Relaxed structures from a DFT study of these cases:
- tetrakis(ethylmethylamido)hafnium adsorbed on a full inhibitor layer of butylphosphonic acid (bound by BuPO3H2 + OH* → PC4H10O3* + H2O; 3.3 per nm²) on amorphous HfO2 with 6.7 OH per nm²
- the reaction [C4H10O3P]H* + Hf(NEtMe)4 → [C4H10O3P]Hf(NEtMe)3* + HNEtMe (Hf(NEtMe)4 = tetrakis(ethylmethylamido)hafnium) at a full inhibitor layer of butylphosphonic acid (bound by BuPO3H2 + OH* → PC4H10O3* + H2O; 3.3 per nm²) on amorphous HfO2 with 6.7 OH per nm²
- the reaction Hf(NEtMe)4 → HfC12H32N4(H)* (in which the surface's O-H bond parts, with what it took from the surface in brackets; Hf(NEtMe)4 = tetrakis(ethylmethylamido)hafnium) at a full inhibitor layer of butylphosphonic acid (bound by BuPO3H2 + OH* → PC4H10O3* + H2O; 3.3 per nm²) on amorphous HfO2 with 6.7 OH per nm²
- the reaction O-H* + Hf(NEtMe)4 → O-Hf(NEtMe)3* + HNEtMe (Hf(NEtMe)4 = tetrakis(ethylmethylamido)hafnium) at a full inhibitor layer of butylphosphonic acid (bound by BuPO3H2 + OH* → PC4H10O3* + H2O; 3.3 per nm²) on amorphous HfO2 with 6.7 OH per nm²
- tetrakis(ethylmethylamido)hafnium adsorbed on a full inhibitor layer of butylphosphonic acid (bound by BuPO3H2 + OH* → PC4H10O3* + H2O; 3.3 per nm²), less one molecule per cell, on amorphous HfO2 with 6.7 OH per nm²
- the reaction Hf(NEtMe)4 → HfC12H32N4(H)* (in which the surface's O-H bond parts, with what it took from the surface in brackets; Hf(NEtMe)4 = tetrakis(ethylmethylamido)hafnium) at a full inhibitor layer of butylphosphonic acid (bound by BuPO3H2 + OH* → PC4H10O3* + H2O; 3.3 per nm²), less one molecule per cell, on amorphous HfO2 with 6.7 OH per nm²
- the reaction O-H* + Hf(NEtMe)4 → O-Hf(NEtMe)3* + HNEtMe (Hf(NEtMe)4 = tetrakis(ethylmethylamido)hafnium) at a full inhibitor layer of butylphosphonic acid (bound by BuPO3H2 + OH* → PC4H10O3* + H2O; 3.3 per nm²), less one molecule per cell, on amorphous HfO2 with 6.7 OH per nm²
- the reaction [C4H9O3P]H* + Hf(NEtMe)4 → [C4H9O3P]Hf(NEtMe)3* + HNEtMe (Hf(NEtMe)4 = tetrakis(ethylmethylamido)hafnium) at a full inhibitor layer of butylphosphonic acid (bound by BuPO3H2 + OH* → PC4H10O3* + H2O; 3.3 per nm²), less one molecule per cell, on amorphous HfO2 with 6.7 OH per nm²

They can include metastable forms and reference structures, such as a clean host or a free molecule. Learned potentials proposed many of the starting structures, and made any amorphous part.

A slab (C28H82Hf29N4O71P4), relaxed in r2SCAN+rVV10 with the first 49 atoms held:
218
Lattice="11.0452 0 0 -0.3012 10.8186 0 0 0 35" pbc="T T F"
H 3.936 6.808 6
O 4.147 7.473 6.655
H 0.503 1.544 7.021
H 2.618 3.776 7.005
O 1.034 0.885 7.479
O 1.971 3.436 7.627
H 6.892 8.544 7.691
O 1.544 9.102 7.869
O 9.528 8.735 8.066
Hf 3.057 7.979 8.209
H 4.377 10.627 8.22
O 2.018 6.307 8.3
O 4.565 9.685 8.311
O 6.901 8.257 8.61
Hf -0.088 9.996 8.559
O 10.165 4.413 8.75
Hf 2.333 1.742 8.914
O 4.261 1.958 8.916
Hf 1.026 4.792 8.981
H 6.879 6.044 8.958
O 9.872 0.572 9.287
O 6.962 5.309 9.578
O 7.571 2.533 9.751
Hf 8.725 8.243 9.782
O 1.72 0.124 9.932
Hf 5.617 9.168 10.042
O 1.548 3.061 10.13
Hf 8.717 4.309 10.109
O 3.958 7.954 10.117
Hf 5.618 2.347 10.356
O 9.403 6.454 10.389
O 10.53 9.066 10.431
O 5.564 0.263 10.567
Hf 8.797 1.012 10.78
O 7.66 9.826 10.836
O 0.983 5.385 10.872
O 5.046 4.194 10.951
O 6.887 7.56 10.973
O 9.74 2.813 11.216
Hf 6.206 5.764 11.69
O 1.466 8.172 11.661
Hf 0.733 10.249 11.7
Hf -0.152 6.857 11.828
Hf 0.517 3.438 11.92
O 7.726 4.499 11.956
O 4.279 2.079 12.061
O 6.846 1.814 12.203
Hf 3.387 7.977 12.179
O 5.192 9.052 12.168
O 9.958 0.152 12.254
O 0.994 1.459 12.31
O 4.212 6.091 12.387
O 10.335 5.021 12.647
O 2.826 10.148 12.573
Hf 5.152 0.306 12.695
Hf 7.395 8.696 12.722
Hf 4.029 3.993 12.774
O 9.406 8.085 12.757
O 2.132 3.793 13.184
O 6.761 6.881 13.412
O 6.694 10.442 13.491
Hf 7.441 3.082 13.649
O 0.451 9.879 13.688
Hf 10.825 1.049 13.948
O 0.392 6.865 13.908
O 5.61 4.053 14
O 8.887 1.74 14.221
O -0.01 3.113 14.195
O 3.086 8.04 14.229
O 4.398 0.279 14.586
O 8.166 4.847 14.564
Hf 10.191 5.072 14.676
Hf 10.191 8.55 14.717
Hf 2.276 10.092 14.713
O 7.955 8.747 14.816
O 1.61 1.108 15.043
H 4.825 6.837 14.998
Hf 7.922 0.144 15.134
O 6.595 1.758 15.066
O 3.227 5.095 15.108
Hf 1.837 3.327 15.245
Hf 7.461 6.722 15.336
Hf 1.921 6.804 15.367
O 9.669 10.516 15.407
O 9.51 6.816 15.632
O 3.733 2.726 15.66
O 5.406 6.471 15.681
O 0.846 5.089 15.798
O 0.933 8.604 15.788
Hf 4.934 4.419 16.127
Hf 5.035 1.289 16.364
O 9.559 3.859 16.519
H 10.087 0.74 16.594
H 7.837 4.409 16.717
O 3.198 10.005 16.692
O 6.336 10.632 16.761
O 7.134 5.085 16.851
O 0.773 2.805 17.104
H 6.29 9.723 17.098
O 9.692 1.422 17.228
O 5.693 2.921 17.226
O 7.257 7.807 17.243
O 2.602 7.034 17.29
P 10.323 2.871 17.376
H 1.138 0.661 17.767
O 4.146 5.108 17.917
H 7.236 5.403 17.85
H 0.728 9.726 17.897
P 2.917 10.485 18.122
O 3.956 0.998 18.243
P 3.221 6.219 18.423
C 1.153 10.621 18.367
H 1.293 4.91 18.462
H 9.722 8.043 18.576
P 7.46 7.533 18.728
H 7.827 3.04 18.799
C 9.971 3.276 19.098
O 7.537 6.058 19.075
H 8.811 9.458 19.081
H 8.968 0.78 19.188
H 10.059 4.364 19.155
H 3.556 8.548 19.203
O 3.474 9.573 19.247
C 1.85 5.416 19.256
C 8.944 8.387 19.268
H 6.429 1.172 19.376
H 4.312 3.484 19.444
O 3.935 7.155 19.395
H 5.42 7.789 19.435
H 1.02 7.391 19.5
O 6.308 8.241 19.549
C 8.577 2.84 19.576
H 10.747 2.847 19.737
C 0.717 10.762 19.822
H 10.973 0.04 19.854
H 1.554 2.028 19.947
H 2.228 4.634 19.919
C 8.505 1.369 19.979
H -0.06 6.109 19.982
C 0.986 6.425 20.016
C 7.092 0.851 20.182
H 6.744 10.581 20.236
H 4.643 1.986 20.283
H 5.278 5.577 20.282
C 4.458 3.047 20.434
H 8.325 3.476 20.435
H 0.966 9.844 20.368
C 1.66 1.119 20.549
H 6.408 3.598 20.511
H 2.732 0.937 20.615
C 9.359 8.107 20.713
H 10.415 8.359 20.826
H 9.1 1.208 20.885
H 9.281 7.03 20.896
H 3.557 3.183 21.039
H 6.681 1.211 21.139
N 5.603 3.69 21.134
H 4.686 0.06 21.328
C 5.361 5.156 21.281
C 1.408 6.588 21.476
H 2.498 6.681 21.521
H 7.42 5.701 21.57
H 7.508 8.7 21.627
H 4.444 8.526 21.673
H 8.758 9.923 21.69
H 4.391 5.274 21.772
C 8.577 8.847 21.787
C 1.084 1.317 21.944
H 0.039 1.635 21.896
H 1.009 7.523 21.88
H 1.303 4.469 21.986
H 6.263 6.928 22.033
C 6.454 5.856 22.053
C 0.926 5.432 22.345
H 10.878 5.375 22.331
H 3.014 10.471 22.342
C 4.111 10.541 22.33
H 1.111 0.383 22.514
H 1.632 2.07 22.52
C 4.69 9.148 22.535
H 5.778 9.196 22.625
H 9.49 2.991 22.764
Hf 5.81 2.463 23.013
H 8.188 4.137 23.088
H 6.49 5.536 23.098
C 8.977 8.372 23.179
N 4.845 0.712 23.316
H 3.405 3.626 23.316
H 8.818 7.295 23.278
H 1.241 5.548 23.384
H 10.038 8.564 23.371
H 4.292 8.662 23.429
H 9.251 0.703 23.48
N 7.714 2.128 23.528
C 8.668 3.225 23.454
H 7.631 0.068 23.744
C 8.304 0.886 24.01
H 8.402 8.865 23.965
H 3.697 5.17 24.094
C 3.763 4.082 24.256
H 9.108 3.464 24.43
N 5.154 3.694 24.459
H 3.38 0.139 24.736
C 4.461 0.335 24.669
H 4.681 10.249 25.004
H 1.782 3.944 25.106
H 4.705 1.133 25.374
C 2.806 3.671 25.37
C 8.548 0.874 25.515
H 2.841 2.594 25.533
H 5.684 5.423 25.546
H 6.853 4.089 25.599
C 5.789 4.328 25.591
H 9.233 1.667 25.821
H 8.684 10.741 25.824
H 7.607 1.012 26.053
H 3.051 4.172 26.307
H 5.37 3.998 26.55

A slab (C28H82Hf29N4O71P4), relaxed in r2SCAN+rVV10 with the first 49 atoms held:
218
Lattice="11.0452 0 0 -0.3012 10.8186 0 0 0 35" pbc="T T F"
H 3.936 6.808 6
O 4.147 7.473 6.655
H 0.503 1.544 7.021
H 2.618 3.776 7.005
O 1.034 0.885 7.479
O 1.971 3.436 7.627
H 6.892 8.544 7.691
O 1.544 9.102 7.869
O 9.528 8.735 8.066
Hf 3.057 7.979 8.209
H 4.377 10.627 8.22
O 2.018 6.307 8.3
O 4.565 9.685 8.311
O 6.901 8.257 8.61
Hf -0.088 9.996 8.559
O 10.165 4.413 8.75
Hf 2.333 1.742 8.914
O 4.261 1.958 8.916
Hf 1.026 4.792 8.981
H 6.879 6.044 8.958
O 9.872 0.572 9.287
O 6.962 5.309 9.578
O 7.571 2.533 9.751
Hf 8.725 8.243 9.782
O 1.72 0.124 9.932
Hf 5.617 9.168 10.042
O 1.548 3.061 10.13
Hf 8.717 4.309 10.109
O 3.958 7.954 10.117
Hf 5.618 2.347 10.356
O 9.403 6.454 10.389
O 10.53 9.066 10.431
O 5.564 0.263 10.567
Hf 8.797 1.012 10.78
O 7.66 9.826 10.836
O 0.983 5.385 10.872
O 5.046 4.194 10.951
O 6.887 7.56 10.973
O 9.74 2.813 11.216
Hf 6.206 5.764 11.69
O 1.466 8.172 11.661
Hf 0.733 10.249 11.7
Hf -0.152 6.857 11.828
Hf 0.517 3.438 11.92
O 7.726 4.499 11.956
O 4.279 2.079 12.061
O 6.846 1.814 12.203
Hf 3.387 7.977 12.179
O 5.192 9.052 12.168
O 9.958 0.152 12.255
O 0.994 1.458 12.311
O 4.212 6.091 12.387
O 10.335 5.022 12.648
O 2.826 10.148 12.574
Hf 5.152 0.305 12.694
Hf 7.395 8.695 12.722
Hf 4.029 3.993 12.774
O 9.406 8.085 12.758
O 2.132 3.792 13.184
O 6.76 6.88 13.413
O 6.694 10.441 13.491
Hf 7.44 3.08 13.65
O 0.451 9.879 13.688
Hf 10.825 1.048 13.948
O 0.391 6.865 13.908
O 5.608 4.049 14.003
O 8.887 1.739 14.221
O -0.01 3.113 14.196
O 3.085 8.04 14.229
O 4.398 0.28 14.587
O 8.165 4.846 14.564
Hf 10.19 5.072 14.676
Hf 10.191 8.55 14.717
Hf 2.276 10.094 14.713
O 7.955 8.747 14.817
O 1.61 1.108 15.042
H 4.826 6.831 14.997
Hf 7.921 0.144 15.134
O 6.594 1.756 15.068
O 3.227 5.091 15.107
Hf 1.836 3.328 15.245
Hf 7.461 6.722 15.337
Hf 1.922 6.804 15.365
O 9.669 10.516 15.408
O 9.51 6.815 15.632
O 3.729 2.723 15.669
O 5.406 6.466 15.682
O 0.846 5.09 15.798
O 0.934 8.603 15.789
Hf 4.934 4.414 16.128
Hf 5.033 1.285 16.367
O 9.558 3.858 16.518
H 10.086 0.74 16.595
H 7.843 4.409 16.72
O 3.199 10.012 16.693
O 6.335 10.63 16.762
O 7.137 5.083 16.854
O 0.772 2.805 17.105
H 6.29 9.72 17.098
O 9.692 1.421 17.23
O 5.696 2.918 17.226
O 7.258 7.805 17.244
O 2.611 7.036 17.286
P 10.322 2.871 17.377
H 1.143 0.665 17.764
O 4.147 5.106 17.919
H 7.238 5.4 17.851
H 0.728 9.732 17.902
P 2.919 10.484 18.126
O 3.964 0.993 18.253
H 1.288 4.917 18.449
P 3.222 6.218 18.421
C 1.155 10.628 18.368
H 9.72 8.055 18.576
P 7.46 7.535 18.73
H 7.825 3.041 18.798
C 9.97 3.278 19.098
O 7.541 6.062 19.081
H 8.804 9.466 19.081
H 8.967 0.783 19.194
H 10.057 4.366 19.153
C 1.844 5.419 19.246
H 3.554 8.537 19.204
O 3.466 9.565 19.248
C 8.941 8.396 19.268
H 6.428 1.174 19.38
H 4.323 3.482 19.439
O 3.932 7.153 19.397
H 5.419 7.79 19.434
H 1.031 7.401 19.496
O 6.306 8.243 19.548
C 8.575 2.843 19.576
H 10.745 2.85 19.739
C 0.717 10.777 19.822
H 10.974 0.057 19.852
H 1.558 2.043 19.935
H 2.215 4.634 19.909
C 8.503 1.373 19.983
H -0.067 6.126 19.955
C 0.981 6.431 20.003
C 7.091 0.855 20.187
H 6.743 10.586 20.245
H 4.638 1.988 20.292
H 5.294 5.578 20.28
C 4.459 3.052 20.434
H 8.323 3.482 20.433
H 0.965 9.862 20.373
C 1.661 1.137 20.543
H 6.411 3.594 20.521
H 2.733 0.954 20.61
C 9.357 8.117 20.713
H 10.411 8.376 20.827
H 9.099 1.215 20.89
H 9.286 7.039 20.894
H 3.555 3.199 21.031
H 6.68 1.218 21.143
N 5.602 3.692 21.138
H 4.689 0.052 21.318
C 5.367 5.16 21.28
C 1.389 6.578 21.469
H 2.48 6.663 21.526
H 7.427 5.693 21.587
H 7.501 8.7 21.621
H 4.439 8.517 21.668
H 8.746 9.925 21.697
H 4.393 5.284 21.761
C 8.569 8.848 21.788
C 1.086 1.346 21.936
H 0.04 1.66 21.888
H 0.992 7.513 21.877
H 1.266 4.456 21.959
H 6.271 6.929 22.035
C 6.456 5.856 22.06
C 0.89 5.418 22.322
H 10.842 5.366 22.294
H 3.006 10.464 22.318
C 4.103 10.534 22.317
H 1.118 0.417 22.516
H 1.633 2.105 22.504
C 4.679 9.141 22.531
H 5.766 9.187 22.629
H 9.467 2.998 22.792
Hf 5.79 2.461 23.016
H 8.167 4.139 23.136
H 6.48 5.538 23.106
C 8.962 8.368 23.179
N 4.827 0.707 23.307
H 3.386 3.634 23.295
H 8.809 7.289 23.27
H 1.193 5.523 23.366
H 10.02 8.566 23.38
H 4.273 8.658 23.422
H 9.237 0.709 23.486
N 7.691 2.124 23.541
C 8.646 3.221 23.486
H 7.618 0.058 23.711
C 8.281 0.875 24.005
H 8.377 8.851 23.964
H 3.67 5.169 24.093
C 3.734 4.078 24.244
H 9.086 3.442 24.466
N 5.123 3.691 24.458
H 3.349 0.129 24.712
C 4.43 0.329 24.657
H 4.649 10.245 24.998
H 1.745 3.938 25.074
C 2.765 3.654 25.342
H 4.663 1.128 25.363
C 8.502 0.834 25.514
H 2.792 2.573 25.485
H 6.812 4.079 25.616
C 5.748 4.322 25.597
H 5.647 5.417 25.551
H 9.17 1.63 25.847
H 8.647 10.701 25.809
H 7.55 0.946 26.038
H 3.006 4.135 26.291
H 5.318 3.992 26.551

A slab (C28H82Hf29N4O71P4), relaxed in r2SCAN+rVV10 with the first 49 atoms held:
218
Lattice="11.0452 0 0 -0.3012 10.8186 0 0 0 35" pbc="T T F"
H 3.936 6.808 6
O 4.147 7.473 6.655
H 0.503 1.544 7.021
H 2.618 3.776 7.005
O 1.034 0.885 7.479
O 1.971 3.436 7.627
H 6.892 8.544 7.691
O 1.544 9.102 7.869
O 9.528 8.735 8.066
Hf 3.057 7.979 8.209
H 4.377 10.627 8.22
O 2.018 6.307 8.3
O 4.565 9.685 8.311
O 6.901 8.257 8.61
Hf -0.088 9.996 8.559
O 10.165 4.413 8.75
Hf 2.333 1.742 8.914
O 4.261 1.958 8.916
Hf 1.026 4.792 8.981
H 6.879 6.044 8.958
O 9.872 0.572 9.287
O 6.962 5.309 9.578
O 7.571 2.533 9.751
Hf 8.725 8.243 9.782
O 1.72 0.124 9.932
Hf 5.617 9.168 10.042
O 1.548 3.061 10.13
Hf 8.717 4.309 10.109
O 3.958 7.954 10.117
Hf 5.618 2.347 10.356
O 9.403 6.454 10.389
O 10.53 9.066 10.431
O 5.564 0.263 10.567
Hf 8.797 1.012 10.78
O 7.66 9.826 10.836
O 0.983 5.385 10.872
O 5.046 4.194 10.951
O 6.887 7.56 10.973
O 9.74 2.813 11.216
Hf 6.206 5.764 11.69
O 1.466 8.172 11.661
Hf 0.733 10.249 11.7
Hf -0.152 6.857 11.828
Hf 0.517 3.438 11.92
O 7.726 4.499 11.956
O 4.279 2.079 12.061
O 6.846 1.814 12.203
Hf 3.387 7.977 12.179
O 5.192 9.052 12.168
O 9.945 0.153 12.26
O 0.98 1.453 12.297
O 4.211 6.096 12.371
O 10.349 5.031 12.648
O 2.819 10.144 12.569
Hf 5.157 0.299 12.673
Hf 4.016 4.005 12.747
Hf 7.396 8.695 12.738
O 9.404 8.09 12.775
O 2.132 3.768 13.166
O 6.77 6.872 13.416
O 6.7 10.451 13.5
Hf 7.454 3.086 13.644
O 0.441 9.871 13.691
Hf 10.815 1.049 13.947
O 0.389 6.874 13.93
O 5.616 4.065 13.954
O 8.876 1.746 14.227
O -0.015 3.114 14.187
O 3.098 8.029 14.241
O 8.203 4.842 14.518
O 4.418 0.225 14.564
Hf 10.206 5.078 14.681
Hf 10.178 8.547 14.734
Hf 2.251 10.088 14.733
O 7.939 8.743 14.852
O 1.63 1.119 14.986
O 3.252 5.079 15.036
H 4.765 6.962 14.985
Hf 7.934 0.142 15.148
O 6.581 1.802 15.133
Hf 1.856 3.304 15.227
Hf 7.43 6.687 15.353
Hf 1.922 6.81 15.394
O 9.667 10.518 15.399
O 5.337 6.535 15.64
O 9.486 6.812 15.641
O 3.766 2.704 15.712
O 0.883 5.079 15.776
O 0.967 8.613 15.796
Hf 4.944 4.447 16.01
Hf 5.002 1.15 16.316
O 9.576 3.932 16.592
H 7.649 4.348 16.641
H 10.112 0.799 16.732
O 6.953 5.031 16.652
O 3.149 10.256 16.709
O 6.316 10.547 16.701
O 0.775 2.776 16.999
H 6.318 9.657 17.095
O 9.653 1.486 17.28
O 5.758 2.872 17.321
P 10.354 2.916 17.398
O 2.536 6.909 17.367
O 7.144 7.75 17.419
H 9.694 8.772 17.548
O 4.149 4.997 17.822
H 6.89 5.338 18.071
H 1.553 1.156 18.154
H 5.358 2.897 18.198
H 9.59 6.41 18.184
O 4.332 0.958 18.308
H 0.788 10.286 18.324
P 3.102 10.541 18.258
P 3.317 6.131 18.42
H -0.012 8.375 18.603
C 9.945 8.504 18.579
C 1.76 0.239 18.71
P 7.491 7.245 18.815
C 9.282 7.173 18.909
H 1.525 4.722 18.977
O 7.005 5.759 18.997
H 3.964 8.108 19.131
O 3.546 9.412 19.132
C 10.307 3.269 19.162
O 4.236 7.084 19.218
H 10.026 10.547 19.194
H 10.245 4.357 19.274
H 8.455 9.839 19.382
H 0.252 2.972 19.521
C 9.521 9.635 19.506
C 2.226 5.314 19.571
H 6.36 10.226 19.664
H 9.213 1.512 19.763
H 8.257 2.974 19.808
H 9.562 6.816 19.905
C 9.253 2.572 20.022
H 5.024 3.999 20.001
O 6.932 8.008 20.02
H 2.868 4.597 20.093
H 0.668 6.702 20.122
C 1.577 0.437 20.218
H 5.496 0.597 20.199
H 2.38 2.431 20.296
H 0.537 0.716 20.412
C 6.438 0.111 20.462
H 7.211 0.89 20.465
H 6.07 5.979 20.631
C 1.523 6.205 20.589
H 3.529 1.18 20.679
H 1.436 10.302 20.727
C 2.491 1.483 20.836
H 2.205 6.995 20.911
H 6.181 3.144 21.023
C 5.219 3.654 21.02
H 7.797 4.597 21.017
C 9.815 9.335 20.967
H -0.216 8.947 21.097
H 4.465 2.919 21.285
H 0.546 4.497 21.434
H 9.126 8.591 21.37
C 9.628 2.721 21.495
H 10.636 2.313 21.61
N 6.191 5.853 21.639
H 3.398 9.441 21.558
H 9.725 10.229 21.585
H 9.711 3.783 21.745
H 8.276 6.151 21.712
C 7.563 5.329 21.785
C 1.068 5.386 21.793
N 6.038 10.267 21.756
C 5.186 4.829 21.983
H 4.21 5.317 21.956
Hf 6.134 8.234 22.03
H 8.516 1.001 22.232
C 2.239 1.683 22.325
H 1.955 5.008 22.316
H 10.33 6.528 22.269
H 2.233 8.375 22.345
H 4.647 0.473 22.464
H 6.122 1.392 22.489
C 8.706 2.044 22.491
H 1.253 2.106 22.52
H 7.739 2.545 22.537
C 3.176 8.921 22.491
C 5.719 0.394 22.689
H 2.973 2.358 22.774
H 7.678 4.874 22.767
C 0.18 6.145 22.766
H 2.299 0.732 22.859
N 4.26 8.024 22.85
H 5.359 4.5 23.013
H 0.699 7.005 23.197
H 2.983 9.67 23.271
H 8.413 9.912 23.312
H 9.135 2.07 23.496
H -0.144 5.507 23.591
H 3.101 6.419 23.571
N 7.452 8.075 23.587
C 3.873 7.123 23.926
H 9.461 8.633 23.951
C 8.444 9.058 23.983
H 6.75 6.189 24.132
C 5.905 0.098 24.166
H 4.734 6.511 24.204
H 5.301 9.899 24.412
H 6.946 0.223 24.466
H 8.443 6.462 24.506
C 7.449 6.941 24.504
H 5.296 0.787 24.757
H 2.371 8.289 24.998
H 8.275 9.432 25
C 3.328 7.8 25.184
H 4.019 8.553 25.566
C 7.058 7.274 25.943
H 3.17 7.054 25.966
H 6.101 7.798 25.969
H 7.802 7.898 26.438
H 6.962 6.355 26.525

A slab (C25H73Hf29N3O71P4), relaxed in r2SCAN+rVV10 with the first 49 atoms held:
205
Lattice="11.0452 0 0 -0.3012 10.8186 0 0 0 35" pbc="T T F"
H 3.936 6.808 6
O 4.147 7.473 6.655
H 0.503 1.544 7.021
H 2.618 3.776 7.005
O 1.034 0.885 7.479
O 1.971 3.436 7.627
H 6.892 8.544 7.691
O 1.544 9.102 7.869
O 9.528 8.735 8.066
Hf 3.057 7.979 8.209
H 4.377 10.627 8.22
O 2.018 6.307 8.3
O 4.565 9.685 8.311
O 6.901 8.257 8.61
Hf -0.088 9.996 8.559
O 10.165 4.413 8.75
Hf 2.333 1.742 8.914
O 4.261 1.958 8.916
Hf 1.026 4.792 8.981
H 6.879 6.044 8.958
O 9.872 0.572 9.287
O 6.962 5.309 9.578
O 7.571 2.533 9.751
Hf 8.725 8.243 9.782
O 1.72 0.124 9.932
Hf 5.617 9.168 10.042
O 1.548 3.061 10.13
Hf 8.717 4.309 10.109
O 3.958 7.954 10.117
Hf 5.618 2.347 10.356
O 9.403 6.454 10.389
O 10.53 9.066 10.431
O 5.564 0.263 10.567
Hf 8.797 1.012 10.78
O 7.66 9.826 10.836
O 0.983 5.385 10.872
O 5.046 4.194 10.951
O 6.887 7.56 10.973
O 9.74 2.813 11.216
Hf 6.206 5.764 11.69
O 1.466 8.172 11.661
Hf 0.733 10.249 11.7
Hf -0.152 6.857 11.828
Hf 0.517 3.438 11.92
O 7.726 4.499 11.956
O 4.279 2.079 12.061
O 6.846 1.814 12.203
Hf 3.387 7.977 12.179
O 5.192 9.052 12.168
O 9.952 0.149 12.259
O 0.987 1.451 12.301
O 4.208 6.094 12.375
O 10.349 5.028 12.649
O 2.824 10.143 12.587
Hf 5.147 0.296 12.68
Hf 4.017 4.002 12.749
Hf 7.394 8.703 12.733
O 9.409 8.087 12.76
O 2.135 3.764 13.171
O 6.756 6.884 13.406
O 6.684 10.455 13.505
Hf 7.448 3.086 13.649
O 0.455 9.872 13.692
Hf 10.823 1.047 13.949
O 0.392 6.877 13.924
O 5.6 4.053 13.977
O 8.878 1.742 14.211
O -0.008 3.105 14.185
O 3.098 8.025 14.243
O 8.183 4.837 14.52
O 4.413 0.229 14.591
Hf 10.188 5.071 14.683
Hf 10.173 8.551 14.72
O 7.965 8.763 14.809
Hf 2.254 10.08 14.752
H 4.736 6.939 14.942
O 1.638 1.105 15.012
Hf 7.949 0.139 15.142
O 6.589 1.805 15.137
O 3.231 5.079 15.051
Hf 1.852 3.303 15.237
Hf 7.422 6.685 15.342
Hf 1.901 6.803 15.373
O 9.68 10.52 15.398
O 5.305 6.524 15.608
O 9.484 6.816 15.623
O 3.762 2.708 15.74
O 0.867 5.069 15.77
O 0.975 8.622 15.795
Hf 4.928 4.472 16.031
Hf 5.034 1.174 16.318
O 9.57 3.93 16.527
H 10.105 0.807 16.748
H 7.592 4.384 16.722
O 6.92 5.086 16.693
O 6.343 10.573 16.71
O 3.246 10.193 16.801
O 0.765 2.767 17.019
H 6.339 9.673 17.081
O 9.618 1.509 17.246
O 7.125 7.789 17.187
O 5.771 2.909 17.322
P 10.333 2.931 17.367
O 2.427 6.886 17.378
H 9.624 8.969 17.616
O 4.042 4.977 17.858
H 1.519 0.929 18.064
H 5.386 2.937 18.206
H 6.758 5.52 18.2
O 4.399 1.005 18.346
P 3.21 10.573 18.318
P 3.163 6.077 18.432
H 9.401 6.656 18.477
H 0.952 10.073 18.541
P 7.252 7.515 18.687
C 9.75 8.776 18.688
C 1.84 0.149 18.762
H -0.226 8.589 18.834
O 6.766 6.06 19.044
H 3.828 8.062 18.951
H 10.214 0.038 19.126
C 10.189 3.367 19.09
H 10.403 4.441 19.136
H 1.455 4.613 19.064
C 9.004 7.501 19.055
H 8.028 3.535 19.229
O 4.03 7.104 19.24
H 8.285 10.251 19.237
O 3.76 9.504 19.267
O 6.495 8.521 19.515
C 9.323 10.009 19.476
H -0.046 2.856 19.621
C 2.054 5.345 19.609
H 2.285 2.593 19.75
H 6.203 0.082 19.84
H 8.683 2.001 19.774
C 8.858 3.078 19.778
H 0.34 6.641 19.766
H 9.123 7.258 20.112
C 1.674 0.595 20.214
H 2.694 4.772 20.286
H 0.61 0.771 20.397
C 1.179 6.332 20.394
H 3.508 1.689 20.588
C 2.43 1.874 20.563
H 1.739 7.245 20.631
H 7.559 0.762 20.726
C 6.518 0.438 20.825
H 1.665 10.599 20.882
C 9.483 9.853 20.982
H 5.915 1.333 21.053
H 9.072 4.712 21.118
H 5.309 5.078 21.127
Hf 4.978 8.728 21.099
C 8.91 3.634 21.196
H 10.472 9.461 21.236
H 0.266 4.71 21.449
H 8.729 9.183 21.396
H 7.452 6.074 21.538
H 9.369 10.813 21.493
H 6.773 3.647 21.552
H 3.848 5.943 21.558
H 9.797 3.231 21.699
C 0.67 5.695 21.684
N 6.083 10.238 21.847
C 1.969 2.467 21.885
H 0.89 2.638 21.882
C 4.867 5.734 21.897
H 9.739 6.582 21.854
N 5.596 6.985 21.943
H 2.453 3.421 22.091
C 7.696 3.369 22.064
H 7.537 7.747 22.114
C 7.003 6.801 22.228
H 3.862 0.307 22.26
H 7.624 2.321 22.341
H 1.524 5.51 22.344
C 10.663 6.502 22.428
N 3.436 9.034 22.46
H -0.043 7.516 22.638
H 2.186 1.803 22.72
H 2.805 7.08 22.796
C 3.158 10.371 22.938
H 7.841 0.299 23.05
H 7.754 3.952 22.984
H 2.075 10.543 23.032
H 4.355 3.991 23.082
C 6.512 10.726 23.137
C 4.782 4.987 23.227
H 1.64 8.313 23.243
H 7.194 6.454 23.254
C 2.713 8.063 23.258
H 6.193 0.772 23.434
H 10.411 6.03 23.38
H 5.767 4.849 23.672
H 4.163 5.528 23.943
H 3.595 10.569 23.928
H 7.206 8.889 24.047
C 6.477 9.679 24.232
H 5.492 9.219 24.291
C 3.142 7.946 24.721
H 4.186 7.64 24.796
H 2.53 7.196 25.228
H 6.708 10.134 25.196
H 3.019 8.887 25.26
